Relaxed structures from a DFT study of InMe3 adsorbed on bare α-Al2O3(0001)

They can include metastable forms and reference structures, such as a clean host or a free molecule. Learned potentials proposed many of the starting structures, and made any amorphous part.

A slab (Al56C3H9InO84), relaxed in r2SCAN+rVV10 with the first 35 atoms held:
153
Lattice="12.5758 0 0 -6.2879 10.891 0 0 0 28" pbc="T T F"
Al 0.001 0 5
Al 8.085 1.556 5
Al 3.594 3.112 5
Al -0.897 4.668 5
Al 7.187 6.224 5
Al 2.696 7.78 5
Al -1.796 9.335 5
O 11.002 0.59 5.137
O 1.299 1.069 5.137
O 3.871 1.453 5.137
O 6.511 2.146 5.137
O 9.383 2.625 5.137
O -0.621 3.009 5.137
O 2.019 3.702 5.137
O 4.892 4.181 5.137
O 7.464 4.565 5.137
O -2.472 5.258 5.137
O 0.401 5.737 5.137
O 2.972 6.121 5.137
O 5.612 6.814 5.137
O -4.091 7.293 5.137
O -1.519 7.677 5.137
O 1.121 8.369 5.137
O 3.994 8.848 5.137
O 6.565 9.233 5.137
O -3.37 9.925 5.137
O -0.498 10.404 5.137
O 2.074 10.789 5.137
Al 5.391 1.038 6.002
Al 0.899 2.594 6.002
Al 8.984 4.149 6.002
Al 4.492 5.705 6.002
Al 0.001 7.261 6.002
Al -4.49 8.817 6.002
Al 3.594 10.373 6.002
Al 2.697 0.526 6.282
Al 10.778 2.078 6.287
Al 6.288 3.628 6.286
Al 1.797 5.188 6.287
Al -2.69 6.733 6.278
Al 5.384 8.299 6.283
Al 0.904 9.853 6.284
O 4.258 0.049 7.298
O 6.785 0.556 7.282
O 9.599 0.925 7.277
O -0.216 1.626 7.278
O 2.299 2.116 7.283
O 5.093 2.482 7.284
O 7.864 3.176 7.282
O 10.382 3.677 7.277
O 0.614 4.048 7.279
O 3.378 4.727 7.284
O 5.885 5.221 7.277
O 8.688 5.616 7.29
O -1.111 6.291 7.273
O 1.406 6.781 7.284
O 4.208 7.157 7.28
O 6.974 7.836 7.282
O -3.09 8.353 7.279
O -0.276 8.714 7.271
O 2.496 9.397 7.273
O 5.02 9.893 7.3
O -4.785 10.269 7.29
Al -0.001 0.038 8.195
Al 8.088 1.548 8.178
Al 3.587 3.112 8.186
Al -0.894 4.671 8.172
Al 7.159 6.201 8.178
Al 2.702 7.783 8.181
Al -1.761 9.322 8.165
Al -4.496 8.817 8.481
Al 5.382 1.041 8.593
Al 0.895 2.611 8.594
Al 8.979 4.135 8.614
Al 4.479 5.7 8.594
Al 0.029 7.258 8.614
Al 3.598 10.367 8.595
O 9.196 2.502 9.442
O -2.286 5.169 9.438
O -1.522 7.896 9.431
O 1.322 8.275 9.444
O 8.372 0.092 9.481
O 11.193 0.465 9.487
O 1.104 0.987 9.476
O 3.866 1.654 9.492
O 6.676 2.031 9.475
O -0.615 3.226 9.472
O 2.184 3.599 9.491
O 4.709 4.084 9.49
O 7.476 4.805 9.48
O 0.187 5.641 9.488
O 2.979 6.326 9.479
O 5.785 6.688 9.476
O 8.312 7.253 9.501
O 3.826 8.751 9.488
O -0.714 10.299 9.469
O 6.658 9.385 9.555
O -3.288 9.748 9.579
Al -2.658 6.729 10.311
Al 2.68 0.552 10.533
Al 10.757 2.118 10.481
Al 6.311 3.625 10.499
Al 1.765 5.217 10.501
Al 5.372 8.271 10.523
Al 0.898 9.825 10.488
Al -0.016 0.043 10.811
Al 8.087 1.57 10.755
Al 3.59 3.129 10.766
Al -0.926 4.692 10.773
Al 7.184 6.193 10.783
Al 2.666 7.769 10.763
Al -1.75 9.318 10.778
Al -4.531 8.872 11.083
O 6.963 0.441 11.612
O 9.603 1.147 11.626
O -0.417 1.565 11.642
O 2.463 2.033 11.647
O 5.108 2.696 11.632
O 7.704 3.096 11.592
O -2.07 3.594 11.559
O 3.178 4.642 11.638
O 8.752 5.76 11.624
O 1.536 6.683 11.593
O 4.201 7.354 11.639
O 6.831 7.745 11.589
O -2.965 8.203 11.59
O -0.26 8.859 11.586
O 2.293 9.296 11.637
O 5.158 9.786 11.626
O -4.772 10.492 11.61
O -2.183 10.848 11.628
O 0.588 4.28 11.651
O 6.063 5.112 11.655
O -1.323 6.265 11.686
Al 5.395 1.039 11.778
Al 0.886 2.626 11.793
Al 4.482 5.698 11.787
Al 3.582 10.376 11.762
Al 8.982 4.059 12.247
Al 0.076 7.293 12.287
In -2.812 6.788 13.223
C 9.165 4.186 14.223
C -0.065 7.285 14.264
H 9.161 3.107 14.438
H 0.977 7.488 14.549
H -2.474 4.529 14.679
H -0.648 8.077 14.742
H 8.338 4.614 14.794
H -0.313 6.339 14.758
C -3.448 7.528 15.102
H -3.248 8.597 15.126
H 8.058 7.346 15.189
H -2.909 7.021 15.898

A slab (Al56C3H9InO84), relaxed in r2SCAN+rVV10 with the first 35 atoms held:
153
Lattice="12.5758 0 0 -6.2879 10.891 0 0 0 28" pbc="T T F"
Al 0.001 0 5
Al 8.085 1.556 5
Al 3.594 3.112 5
Al -0.897 4.668 5
Al 7.187 6.224 5
Al 2.696 7.78 5
Al -1.796 9.335 5
O 11.002 0.59 5.137
O 1.299 1.069 5.137
O 3.871 1.453 5.137
O 6.511 2.146 5.137
O 9.383 2.625 5.137
O -0.621 3.009 5.137
O 2.019 3.702 5.137
O 4.892 4.181 5.137
O 7.464 4.565 5.137
O -2.472 5.258 5.137
O 0.401 5.737 5.137
O 2.972 6.121 5.137
O 5.612 6.814 5.137
O -4.091 7.293 5.137
O -1.519 7.677 5.137
O 1.121 8.369 5.137
O 3.994 8.848 5.137
O 6.565 9.233 5.137
O -3.37 9.925 5.137
O -0.498 10.404 5.137
O 2.074 10.789 5.137
Al 5.391 1.038 6.002
Al 0.899 2.594 6.002
Al 8.984 4.149 6.002
Al 4.492 5.705 6.002
Al 0.001 7.261 6.002
Al -4.49 8.817 6.002
Al 3.594 10.373 6.002
Al 2.686 0.52 6.278
Al 10.784 2.075 6.287
Al 6.293 3.636 6.283
Al 1.795 5.189 6.286
Al -2.697 6.738 6.284
Al 5.392 8.298 6.287
Al 0.904 9.849 6.282
O 4.288 0.057 7.279
O 6.795 0.567 7.29
O 9.601 0.931 7.278
O -0.209 1.619 7.277
O 2.317 2.117 7.289
O 5.097 2.49 7.281
O 7.855 3.155 7.3
O 10.375 3.672 7.277
O 0.616 4.05 7.282
O 3.376 4.741 7.277
O 5.892 5.226 7.28
O 8.688 5.588 7.273
O -1.113 6.294 7.282
O 1.401 6.797 7.284
O 4.203 7.16 7.284
O 6.967 7.84 7.283
O -3.093 8.33 7.271
O -0.288 8.736 7.297
O 2.481 9.399 7.283
O 4.996 9.893 7.28
O -4.775 10.265 7.273
Al 8.119 1.539 8.195
Al 3.588 3.148 8.178
Al -0.906 4.67 8.178
Al 7.188 6.217 8.181
Al 2.699 7.786 8.186
Al -1.824 9.312 8.165
Al -6.286 10.886 8.172
Al 5.393 1.042 8.481
Al 0.889 2.605 8.614
Al 8.976 4.149 8.595
Al 4.494 5.72 8.594
Al 0.008 7.267 8.593
Al -4.507 8.794 8.614
Al 3.611 10.368 8.594
O 1.129 0.952 9.438
O -0.633 3.233 9.442
O 8.303 7.166 9.444
O -3.179 9.818 9.431
O 8.388 0.108 9.476
O 11.187 0.477 9.472
O 3.923 1.624 9.501
O 9.18 2.522 9.487
O 2.221 3.571 9.48
O 4.698 4.095 9.476
O 7.463 4.76 9.488
O -2.308 5.151 9.481
O 0.218 5.651 9.475
O 2.981 6.328 9.49
O 5.787 6.705 9.479
O -1.502 7.917 9.469
O 1.297 8.273 9.492
O 3.822 8.757 9.491
O 6.589 9.466 9.488
O 6.597 1.99 9.554
O -0.692 10.422 9.579
Al 2.667 0.494 10.31
Al 10.829 2.074 10.481
Al 6.274 3.66 10.523
Al 1.782 5.171 10.499
Al -2.719 6.758 10.489
Al 5.433 8.312 10.501
Al 0.936 9.852 10.533
Al 0.036 0.014 10.773
Al 8.131 1.55 10.81
Al 3.569 3.13 10.783
Al -0.886 4.66 10.755
Al 7.193 6.255 10.764
Al 2.712 7.775 10.766
Al -1.833 9.304 10.778
Al 5.459 1.045 11.083
O 4.096 0.024 11.589
O 6.982 0.444 11.61
O 9.649 1.136 11.642
O -0.343 1.553 11.56
O 2.409 1.988 11.624
O 5.089 2.66 11.588
O 7.694 3.088 11.626
O -2.01 3.559 11.626
O 0.628 4.229 11.592
O 6.066 5.134 11.639
O 8.702 5.814 11.637
O -1.302 6.197 11.612
O 1.578 6.676 11.632
O 4.229 7.376 11.638
O 6.818 7.777 11.594
O -2.976 8.244 11.586
O -0.291 8.915 11.627
O 2.327 9.299 11.647
O 3.193 4.641 11.655
O 5.211 9.799 11.651
O -4.691 10.462 11.686
Al 8.993 4.158 11.762
Al 4.492 5.718 11.786
Al 0 7.256 11.777
Al 3.629 10.368 11.792
Al 0.822 2.641 12.247
Al -4.5 8.737 12.287
In 2.795 0.598 13.223
C 0.844 2.421 14.223
C -4.431 8.868 14.265
H -0.089 2.963 14.439
H 7.794 7.866 14.552
H 0.676 1.44 14.684
H -3.451 8.97 14.739
H 1.629 2.927 14.79
H -5.121 9.559 14.762
H 4.576 0.061 15.128
C 3.767 0.789 15.095
H 4.17 1.798 15.157
H 3.059 0.61 15.899

A slab (Al56C3H9InO84), relaxed in r2SCAN+rVV10 with the first 35 atoms held:
153
Lattice="12.5758 0 0 -6.2879 10.891 0 0 0 28" pbc="T T F"
Al 0.001 0 5
Al 8.085 1.556 5
Al 3.594 3.112 5
Al -0.897 4.668 5
Al 7.187 6.224 5
Al 2.696 7.78 5
Al -1.796 9.335 5
O 11.002 0.59 5.137
O 1.299 1.069 5.137
O 3.871 1.453 5.137
O 6.511 2.146 5.137
O 9.383 2.625 5.137
O -0.621 3.009 5.137
O 2.019 3.702 5.137
O 4.892 4.181 5.137
O 7.464 4.565 5.137
O -2.472 5.258 5.137
O 0.401 5.737 5.137
O 2.972 6.121 5.137
O 5.612 6.814 5.137
O -4.091 7.293 5.137
O -1.519 7.677 5.137
O 1.121 8.369 5.137
O 3.994 8.848 5.137
O 6.565 9.233 5.137
O -3.37 9.925 5.137
O -0.498 10.404 5.137
O 2.074 10.789 5.137
Al 5.391 1.038 6.002
Al 0.899 2.594 6.002
Al 8.984 4.149 6.002
Al 4.492 5.705 6.002
Al 0.001 7.261 6.002
Al -4.49 8.817 6.002
Al 3.594 10.373 6.002
Al 2.697 0.518 6.284
Al 10.78 2.076 6.284
Al 6.288 3.633 6.285
Al 1.798 5.188 6.283
Al -2.693 6.743 6.285
Al 5.39 8.297 6.283
Al 0.897 9.852 6.283
O 4.278 0.06 7.283
O 6.797 0.56 7.287
O 9.594 0.936 7.286
O -0.216 1.615 7.286
O 2.303 2.115 7.283
O 5.106 2.484 7.279
O 7.87 3.175 7.285
O 10.387 3.673 7.286
O 0.61 4.04 7.279
O 3.378 4.727 7.279
O 5.895 5.228 7.281
O 8.694 5.602 7.287
O -1.117 6.285 7.281
O 1.397 6.783 7.273
O 4.205 7.162 7.279
O 6.974 7.845 7.28
O -3.093 8.342 7.279
O -0.288 8.716 7.279
O 2.484 9.4 7.277
O 4.997 9.898 7.283
O -4.778 10.272 7.284
Al 8.086 1.56 8.183
Al 3.601 3.112 8.173
Al -0.893 4.672 8.178
Al 7.182 6.229 8.179
Al 2.687 7.775 8.165
Al -1.796 9.329 8.177
Al -6.285 10.889 8.182
Al 5.392 1.033 8.579
Al 0.9 2.593 8.573
Al 8.983 4.155 8.582
Al 4.492 5.706 8.601
Al -0.001 7.262 8.603
Al -4.488 8.816 8.579
Al 3.594 10.371 8.567
O 2.97 6.337 9.446
O 8.389 0.094 9.499
O 11.164 0.469 9.491
O 1.112 0.982 9.487
O 3.889 1.654 9.482
O 6.681 2.026 9.489
O 9.196 2.539 9.484
O -0.599 3.21 9.493
O 2.184 3.584 9.481
O 4.708 4.073 9.461
O 7.475 4.771 9.489
O -2.301 5.144 9.488
O 0.213 5.628 9.46
O 5.799 6.706 9.463
O 8.302 7.208 9.49
O -1.521 7.891 9.464
O 1.305 8.267 9.456
O 3.811 8.772 9.488
O 6.583 9.438 9.484
O -3.203 9.81 9.485
O -0.681 10.312 9.484
Al 2.702 0.517 10.481
Al 10.779 2.083 10.486
Al 6.275 3.644 10.484
Al 1.801 5.204 10.459
Al -2.682 6.748 10.484
Al 5.387 8.281 10.474
Al 0.893 9.829 10.481
Al 2.687 7.762 10.736
Al 8.078 1.559 10.768
Al 3.599 3.127 10.75
Al -0.886 4.69 10.763
Al 7.173 6.222 10.764
Al -1.786 9.32 10.759
Al 6.289 10.885 10.769
O 6.966 0.437 11.628
O 9.603 1.147 11.623
O -0.401 1.522 11.624
O 2.482 2.009 11.618
O 5.11 2.701 11.63
O 7.679 3.086 11.628
O -2.01 3.571 11.626
O 0.63 4.265 11.638
O 3.205 4.654 11.592
O 6.044 5.125 11.63
O 8.704 5.814 11.626
O -1.28 6.21 11.625
O 1.561 6.672 11.592
O 4.211 7.342 11.588
O 6.78 7.744 11.636
O -2.91 8.225 11.634
O -0.272 8.895 11.614
O 2.292 9.28 11.639
O 5.168 9.771 11.622
Al 3.588 10.37 11.603
O -4.765 10.476 11.627
O -2.193 10.849 11.623
Al 5.389 1.036 11.7
Al 0.9 2.596 11.66
Al 8.984 4.153 11.713
Al -4.49 8.813 11.701
Al 4.487 5.707 11.986
Al 0.008 7.259 11.998
H 3.377 5.292 13.711
H 0.882 8.08 13.701
H 0.472 6.259 13.799
H 4.381 6.854 13.812
C 3.966 5.981 14.332
C 0.544 7.228 14.306
H 4.722 5.462 14.913
H -0.353 7.473 14.867
In 2.369 6.93 15.489
C 2.562 7.571 17.534
H 3.124 8.505 17.558
H 1.586 7.738 17.984
H 3.11 6.829 18.114

A slab (Al56C3H9InO84), relaxed in r2SCAN+rVV10 with the first 35 atoms held:
153
Lattice="12.5758 0 0 -6.2879 10.891 0 0 0 28" pbc="T T F"
Al 0.001 0 5
Al 8.085 1.556 5
Al 3.594 3.112 5
Al -0.897 4.668 5
Al 7.187 6.224 5
Al 2.696 7.78 5
Al -1.796 9.335 5
O 11.002 0.59 5.137
O 1.299 1.069 5.137
O 3.871 1.453 5.137
O 6.511 2.146 5.137
O 9.383 2.625 5.137
O -0.621 3.009 5.137
O 2.019 3.702 5.137
O 4.892 4.181 5.137
O 7.464 4.565 5.137
O -2.472 5.258 5.137
O 0.401 5.737 5.137
O 2.972 6.121 5.137
O 5.612 6.814 5.137
O -4.091 7.293 5.137
O -1.519 7.677 5.137
O 1.121 8.369 5.137
O 3.994 8.848 5.137
O 6.565 9.233 5.137
O -3.37 9.925 5.137
O -0.498 10.404 5.137
O 2.074 10.789 5.137
Al 5.391 1.038 6.002
Al 0.899 2.594 6.002
Al 8.984 4.149 6.002
Al 4.492 5.705 6.002
Al 0.001 7.261 6.002
Al -4.49 8.817 6.002
Al 3.594 10.373 6.002
Al 2.7 0.52 6.287
Al 10.784 2.08 6.283
Al 6.287 3.633 6.286
Al 1.794 5.182 6.284
Al -2.692 6.742 6.287
Al 5.396 8.294 6.282
Al 0.889 9.855 6.278
O 4.283 0.063 7.278
O 6.809 0.561 7.289
O 9.588 0.934 7.282
O -0.23 1.599 7.3
O 2.291 2.117 7.277
O 5.108 2.494 7.282
O 7.868 3.185 7.277
O 10.383 3.67 7.28
O 0.604 4.032 7.273
O 3.378 4.738 7.282
O 5.892 5.241 7.284
O 8.694 5.604 7.284
O -1.118 6.285 7.283
O 1.398 6.775 7.271
O 4.203 7.181 7.297
O 6.972 7.844 7.283
O -3.088 8.337 7.28
O -0.284 8.709 7.273
O 2.492 9.392 7.279
O 4.999 9.902 7.29
O -4.771 10.266 7.278
Al 8.08 1.592 8.178
Al 3.586 3.114 8.178
Al -0.897 4.661 8.181
Al 7.191 6.23 8.186
Al 2.667 7.756 8.165
Al -1.794 9.331 8.172
Al -6.254 10.874 8.195
Al 3.597 10.377 8.481
Al 5.38 1.049 8.614
Al 0.892 2.593 8.595
Al 8.986 4.164 8.594
Al 4.5 5.711 8.593
Al -0.016 7.238 8.614
Al -4.473 8.812 8.595
O 3.858 1.677 9.442
O 0.219 5.61 9.444
O 1.312 8.262 9.431
O -0.667 10.287 9.439
O 8.414 0.068 9.501
O 1.096 0.966 9.488
O 6.712 2.015 9.48
O 9.189 2.539 9.476
O -0.621 3.204 9.488
O 2.183 3.596 9.481
O 4.71 4.095 9.475
O 7.472 4.772 9.49
O -2.297 5.149 9.479
O 2.989 6.361 9.469
O 5.788 6.717 9.492
O 8.314 7.201 9.491
O -1.495 7.91 9.488
O 6.592 9.443 9.476
O -3.185 9.812 9.473
O 11.088 0.434 9.555
O 3.8 8.866 9.579
Al 0.87 9.829 10.311
Al 2.745 0.518 10.481
Al 10.766 2.104 10.523
Al 6.273 3.615 10.499
Al 1.772 5.202 10.488
Al -2.652 6.756 10.501
Al 5.427 8.296 10.533
Al 8.06 1.575 10.783
Al 3.606 3.104 10.755
Al -0.891 4.699 10.763
Al 7.203 6.219 10.766
Al 2.658 7.748 10.778
Al -1.761 9.348 10.774
Al -6.242 10.885 10.811
Al 3.662 10.38 11.083
O 6.901 0.432 11.625
O 9.581 1.104 11.589
O -0.391 1.532 11.626
O 2.481 2.003 11.626
O 5.119 2.673 11.591
O -2.018 3.578 11.639
O 0.617 4.258 11.637
O 3.189 4.641 11.612
O 6.069 5.12 11.632
O 8.72 5.819 11.638
O -1.267 6.22 11.593
O 1.516 6.688 11.585
O 4.2 7.359 11.628
O 6.818 7.743 11.647
O 2.3 9.359 11.59
O 5.185 9.779 11.61
O -4.723 10.471 11.642
O -2.139 10.888 11.56
O 7.684 3.085 11.655
O -2.874 8.243 11.651
O -0.199 8.905 11.687
Al 0.908 2.602 11.762
Al 8.983 4.162 11.787
Al 4.491 5.7 11.778
Al -4.456 8.812 11.794
Al 5.314 1.085 12.247
Al -0.009 7.18 12.287
In 0.998 9.933 13.223
C 5.336 0.869 14.223
C 0.059 7.303 14.264
H 4.404 1.414 14.439
H -0.286 6.298 14.548
H 1.037 7.411 14.739
H -1.123 10.78 14.685
H 6.122 1.374 14.789
H -0.636 7.989 14.763
H 2.782 9.406 15.126
C 1.955 10.113 15.104
H 8.619 0.239 15.192
H 1.246 9.897 15.899

A slab (Al56C3H9InO84), relaxed in r2SCAN+rVV10 with the first 35 atoms held:
153
Lattice="12.5758 0 0 -6.2879 10.891 0 0 0 28" pbc="T T F"
Al 0.001 0 5
Al 8.085 1.556 5
Al 3.594 3.112 5
Al -0.897 4.668 5
Al 7.187 6.224 5
Al 2.696 7.78 5
Al -1.796 9.335 5
O 11.002 0.59 5.137
O 1.299 1.069 5.137
O 3.871 1.453 5.137
O 6.511 2.146 5.137
O 9.383 2.625 5.137
O -0.621 3.009 5.137
O 2.019 3.702 5.137
O 4.892 4.181 5.137
O 7.464 4.565 5.137
O -2.472 5.258 5.137
O 0.401 5.737 5.137
O 2.972 6.121 5.137
O 5.612 6.814 5.137
O -4.091 7.293 5.137
O -1.519 7.677 5.137
O 1.121 8.369 5.137
O 3.994 8.848 5.137
O 6.565 9.233 5.137
O -3.37 9.925 5.137
O -0.498 10.404 5.137
O 2.074 10.789 5.137
Al 5.391 1.038 6.002
Al 0.899 2.594 6.002
Al 8.984 4.149 6.002
Al 4.492 5.705 6.002
Al 0.001 7.261 6.002
Al -4.49 8.817 6.002
Al 3.594 10.373 6.002
Al 2.695 0.515 6.287
Al 10.779 2.074 6.287
Al 6.291 3.624 6.283
Al 1.791 5.184 6.282
Al -2.691 6.743 6.286
Al 5.396 8.306 6.278
Al 0.897 9.859 6.284
O 4.282 0.071 7.277
O 6.784 0.574 7.273
O 9.595 0.939 7.283
O -0.218 1.619 7.28
O 2.295 2.112 7.277
O 5.093 2.513 7.3
O 7.869 3.177 7.28
O 10.388 3.673 7.284
O 0.613 4.044 7.283
O 3.382 4.724 7.29
O 5.897 5.234 7.281
O 8.707 5.598 7.277
O -1.101 6.281 7.284
O 1.423 6.774 7.297
O 4.194 7.15 7.279
O 6.963 7.827 7.29
O -3.088 8.334 7.282
O -0.28 8.709 7.282
O 2.474 9.406 7.271
O 4.99 9.895 7.273
O -4.781 10.264 7.277
Al 12.572 0.002 8.172
Al 8.079 1.559 8.181
Al 3.562 3.092 8.195
Al -0.894 4.662 8.186
Al 7.221 6.211 8.178
Al 2.69 7.816 8.165
Al -1.79 9.342 8.178
Al 4.495 5.701 8.481
Al 5.394 1.044 8.595
Al 0.886 2.581 8.594
Al 8.995 4.14 8.594
Al 0.002 7.252 8.593
Al -4.475 8.82 8.614
Al 3.582 10.399 8.614
O 8.343 0.119 9.444
O 3.805 8.736 9.431
O 6.549 9.438 9.438
O -3.17 9.824 9.442
O 11.192 0.453 9.488
O 1.108 0.965 9.472
O 3.883 1.681 9.487
O 6.679 2.049 9.488
O 9.202 2.528 9.479
O -0.614 3.204 9.491
O 2.188 3.574 9.476
O 7.486 4.777 9.476
O -2.297 5.147 9.49
O 0.23 5.633 9.492
O 5.734 6.684 9.501
O 8.271 7.183 9.48
O -1.502 7.878 9.475
O 1.321 8.235 9.469
O -0.671 10.316 9.481
O 4.714 4.185 9.555
O 3.084 6.281 9.579
Al 5.383 8.336 10.311
Al 2.671 0.477 10.481
Al 10.771 2.031 10.501
Al 6.322 3.628 10.523
Al 1.777 5.156 10.533
Al -2.7 6.764 10.499
Al 0.925 9.868 10.488
Al 8.109 1.536 10.763
Al 3.566 3.076 10.811
Al -0.91 4.656 10.766
Al 7.216 6.236 10.783
Al 2.687 7.828 10.778
Al -1.809 9.329 10.755
Al 6.282 10.855 10.773
Al 4.465 5.642 11.082
O 6.973 0.45 11.637
O 9.615 1.1 11.593
O 2.448 1.968 11.642
O 5.117 2.685 11.626
O 7.702 3.072 11.639
O -2.014 3.543 11.638
O 0.603 4.228 11.647
O 3.183 4.624 11.61
O 6.048 5.155 11.589
O -1.294 6.188 11.632
O 1.579 6.687 11.628
O 4.262 7.333 11.589
O 6.806 7.811 11.624
O -2.939 8.235 11.592
O -0.269 8.921 11.612
O 2.34 9.347 11.585
O -4.771 10.413 11.559
O -2.2 10.854 11.626
O -0.406 1.48 11.651
O 8.712 5.806 11.655
O 5.118 9.724 11.686
Al 5.393 1.026 11.762
Al 0.877 2.566 11.793
Al 8.995 4.144 11.787
Al -0.003 7.265 11.778
Al -4.411 8.86 12.247
Al 3.529 10.421 12.287
In 5.41 8.173 13.223
C -4.613 8.954 14.223
C 3.604 10.301 14.264
H -3.677 9.491 14.437
H 9.195 0.211 14.55
H 3.207 9.4 14.74
H -5.378 9.595 14.68
H -4.57 8.024 14.794
H 4.546 10.559 14.761
H 4.058 6.891 15.123
C 5.085 7.25 15.101
H 5.775 6.412 15.186
H 5.255 7.968 15.898

A slab (Al56C3H9InO84), relaxed in r2SCAN+rVV10 with the first 35 atoms held:
153
Lattice="12.5758 0 0 -6.2879 10.891 0 0 0 28" pbc="T T F"
Al 0.001 0 5
Al 8.085 1.556 5
Al 3.594 3.112 5
Al -0.897 4.668 5
Al 7.187 6.224 5
Al 2.696 7.78 5
Al -1.796 9.335 5
O 11.002 0.59 5.137
O 1.299 1.069 5.137
O 3.871 1.453 5.137
O 6.511 2.146 5.137
O 9.383 2.625 5.137
O -0.621 3.009 5.137
O 2.019 3.702 5.137
O 4.892 4.181 5.137
O 7.464 4.565 5.137
O -2.472 5.258 5.137
O 0.401 5.737 5.137
O 2.972 6.121 5.137
O 5.612 6.814 5.137
O -4.091 7.293 5.137
O -1.519 7.677 5.137
O 1.121 8.369 5.137
O 3.994 8.848 5.137
O 6.565 9.233 5.137
O -3.37 9.925 5.137
O -0.498 10.404 5.137
O 2.074 10.789 5.137
Al 5.391 1.038 6.002
Al 0.899 2.594 6.002
Al 8.984 4.149 6.002
Al 4.492 5.705 6.002
Al 0.001 7.261 6.002
Al -4.49 8.817 6.002
Al 3.594 10.373 6.002
Al 2.7 0.525 6.285
Al 10.777 2.08 6.287
Al 6.289 3.625 6.283
Al 1.798 5.187 6.289
Al -2.69 6.735 6.279
Al 5.383 8.299 6.281
Al 0.902 9.854 6.286
O 4.263 0.047 7.298
O 6.789 0.554 7.282
O 9.603 0.921 7.278
O -0.218 1.629 7.279
O 2.298 2.118 7.285
O 5.096 2.478 7.277
O 7.869 3.173 7.275
O 10.384 3.682 7.284
O 0.609 4.052 7.288
O 3.375 4.729 7.282
O 5.883 5.222 7.265
O 8.695 5.619 7.276
O -1.112 6.292 7.279
O 1.401 6.785 7.281
O 4.207 7.158 7.28
O 6.98 7.838 7.273
O -3.086 8.347 7.284
O -0.281 8.713 7.279
O 2.491 9.392 7.281
O 5.022 9.89 7.305
O -4.79 10.266 7.291
Al 7.166 6.199 8.135
Al 0.001 0.046 8.19
Al 8.09 1.552 8.177
Al 3.595 3.112 8.183
Al -0.903 4.681 8.19
Al 2.697 7.773 8.179
Al -1.768 9.32 8.194
Al -4.486 8.805 8.482
Al 5.383 1.037 8.591
Al 0.895 2.617 8.597
Al 8.995 4.141 8.621
Al 4.481 5.697 8.609
Al 0.008 7.257 8.591
Al 3.599 10.367 8.592
O 9.203 2.498 9.44
O 7.47 4.798 9.427
O 5.801 6.715 9.444
O 8.378 0.092 9.479
O 11.198 0.45 9.495
O 1.101 0.986 9.473
O 3.871 1.657 9.489
O 6.679 2.027 9.469
O -0.621 3.227 9.482
O 2.192 3.601 9.492
O 4.707 4.068 9.46
O -2.304 5.177 9.476
O 0.209 5.654 9.498
O 2.97 6.334 9.472
O 8.306 7.25 9.523
O -1.499 7.887 9.478
O 1.298 8.259 9.483
O 3.823 8.747 9.487
O -3.276 9.773 9.539
O -0.704 10.302 9.484
O 6.673 9.355 9.584
Al 2.685 0.562 10.524
Al 10.751 2.117 10.501
Al 6.311 3.625 10.474
Al 1.798 5.191 10.494
Al -2.685 6.724 10.516
Al 5.366 8.26 10.504
Al 0.908 9.856 10.482
Al 7.175 6.168 10.672
Al -0.009 0.033 10.813
Al 8.095 1.591 10.76
Al 3.608 3.143 10.768
Al -0.942 4.661 10.783
Al 2.702 7.762 10.762
Al -1.787 9.326 10.803
Al -4.494 8.865 11.062
O 6.039 5.123 11.548
O 6.975 0.454 11.614
O 9.606 1.137 11.626
O -0.412 1.556 11.647
O 2.471 2.042 11.641
O 5.12 2.707 11.638
O 7.711 3.12 11.567
O 10.487 3.583 11.593
O 0.605 4.269 11.636
O 3.213 4.659 11.648
O 1.58 6.671 11.64
O 4.224 7.328 11.624
O 6.858 7.717 11.638
O -2.964 8.22 11.572
O -0.266 8.914 11.642
O 2.303 9.29 11.627
O 5.167 9.765 11.632
O -4.763 10.484 11.601
O -2.184 10.873 11.623
O 8.631 5.775 11.704
O -1.314 6.195 11.66
Al 5.404 1.049 11.772
Al 0.892 2.617 11.805
Al 0.002 7.251 11.765
Al 3.591 10.37 11.752
Al 4.51 5.693 12.024
Al 8.97 4.093 12.298
In 7.668 6.751 13.539
H 4.956 6.724 13.775
H 5.568 4.97 13.914
C 5.69 6.019 14.207
C 8.946 4.132 14.278
H -2.456 7.489 14.272
H -3.499 8.918 14.302
H 9.235 3.108 14.549
C -3.423 7.87 14.592
H 9.698 4.783 14.736
H 7.998 4.293 14.805
H 5.509 6.074 15.281
H -3.539 7.763 15.67
